Relaxed surfaces of CsBa4As3Li3 (P-6m2)

Miller indices refer to the conventional cell with roughly a = 4.5 Å, c = 20.6 Å. A slab's termination, or an adsorbate's site, needn't be the most stable one. Unless it was free, the lattice is the bulk crystal's, which may come from another functional.

A (0001) slab with Cs beyond the crystal's formula (As3Ba4Cs2Li3, net moment 1.5 μB), relaxed in r2SCAN+rVV10:
12
Lattice="4.6079 0 0 -2.3039 3.9906 0 0 0 37.8978" pbc="T T F"
Cs 0 2.66 8.105
Ba 0 0 12.357
Li 2.304 1.33 14.503
As 0 2.66 14.53
Ba 0 0 16.751
As 2.304 1.33 18.949
Li 0 2.66 18.949
Ba 0 0 21.146
Li 2.304 1.33 23.395
As 0 2.66 23.367
Ba 0 0 25.541
Cs 0 2.66 29.793

A (0001) slab with As2Ba4CsLi2 beyond the crystal's formula (As5Ba8Cs2Li5, net moment 4.4 μB), relaxed in r2SCAN+rVV10:
20
Lattice="4.6079 0 0 -2.3039 3.9906 0 0 0 55.0221" pbc="T T F"
Ba 0 0 8.083
Li 2.304 1.33 10.166
As 0 2.66 10.42
Ba 0 0 12.465
Cs 0 2.66 16.675
Ba 0 0 20.917
Li 2.304 1.33 23.067
As 0 2.66 23.084
Ba 0 0 25.314
As 2.304 1.33 27.511
Li 0 2.66 27.511
Ba 0 0 29.708
As 0 2.66 31.938
Li 2.304 1.33 31.955
Ba 0 0 34.105
Cs 0 2.66 38.347
Ba 0 0 42.557
As 0 2.66 44.603
Li 2.304 1.33 44.856
Ba 0 0 46.939

A (0001) slab with AsBa2Li beyond the crystal's formula (As4Ba6CsLi4, net moment 3.5 μB), relaxed in r2SCAN+rVV10:
15
Lattice="4.6079 0 0 -2.3039 3.9906 0 0 0 42.2914" pbc="T T F"
Ba 0 0 8.187
Li 0 2.66 10.252
As 2.304 1.33 10.382
Ba 0 0 12.562
Li 2.304 1.33 14.811
As 0 2.66 14.849
Ba 0 0 16.98
Cs 0 2.66 21.146
Ba 0 0 25.312
As 0 2.66 27.443
Li 2.304 1.33 27.481
Ba 0 0 29.729
As 2.304 1.33 31.909
Li 0 2.66 32.04
Ba 0 0 34.104
